Relaxed crystal structures

K4Ni3F10 (I4/mmm), relaxed in r2SCAN+U:
{"group": "I4/mmm", "cell": {"a": 4.016, "c": 29.051}, "sites": [["K", "4e", 0, 0, 0.2975], ["K", "4e", 0, 0, 0.4315], ["Ni", "2a", 0, 0, 0], ["Ni", "4e", 0, 0, 0.1388], ["F", "4c", 0, 0.5, 0], ["F", "4e", 0, 0, 0.0691], ["F", "4e", 0, 0, 0.2073], ["F", "8g", 0, 0.5, 0.1377]]}

CaGaF5 (C2/c), no spin, relaxed in r2SCAN+U:
{"group": "C2/c", "cell": {"a": 8.917, "b": 6.408, "c": 7.56, "beta": 115.23}, "sites": [["Ca", "4e", 0, 0.5449, 0.25], ["Ga", "4a", 0, 0, 0], ["F", "4e", 0, 0.9261, 0.25], ["F", "8f", 1.0124, 0.7076, 0.9713], ["F", "8f", 0.7729, -0.0203, 0.8827]]}

K2NiF5 (P212121), relaxed in r2SCAN+U:
{"group": "P2_12_12_1", "cell": {"a": 7.163, "b": 5.635, "c": 11.285}, "sites": [["K", "4a", 0.6514, 0.2559, 0.3276], ["K", "4a", 0.9792, 0.248, 0.0316], ["Ni", "4a", 0.1669, 0.2563, 0.314], ["F", "4a", 0.9994, 0.9755, 0.2481], ["F", "4a", 0.3217, 0.51, 0.3735], ["F", "4a", 0.3169, 0.0247, 0.3709], ["F", "4a", 0.029, 0.2474, 0.4457], ["F", "4a", 0.2913, 0.2533, 0.1733]]}

K2NiF5 (Pnma), relaxed in r2SCAN+U:
{"group": "Pnma", "cell": {"a": 7.134, "b": 5.641, "c": 11.234}, "sites": [["K", "4c", 0.0215, 0.25, 0.2175], ["K", "4c", 0.3476, 0.25, 0.9242], ["Ni", "4c", 0.3331, 0.25, 0.5645], ["F", "4a", 0, 0, 0], ["F", "4c", 0.2062, 0.25, 0.4263], ["F", "4c", 0.4684, 0.25, 0.6958], ["F", "8d", 0.1802, 0.0062, 0.6242]]}

K2NiF5 (Pnma), relaxed in r2SCAN+U:
{"group": "Pnma", "cell": {"a": 5.891, "b": 7.538, "c": 10.127}, "sites": [["K", "4c", 0.5125, 0.25, 0.1331], ["K", "4c", 0.4121, 0.25, 0.7896], ["Ni", "4a", 0, 0, 0], ["F", "4c", 0.1159, 0.25, -0.0123], ["F", "8d", 0.2725, 0.9386, 0.0709], ["F", "8d", 0.8847, 0.0329, 0.1646]]}
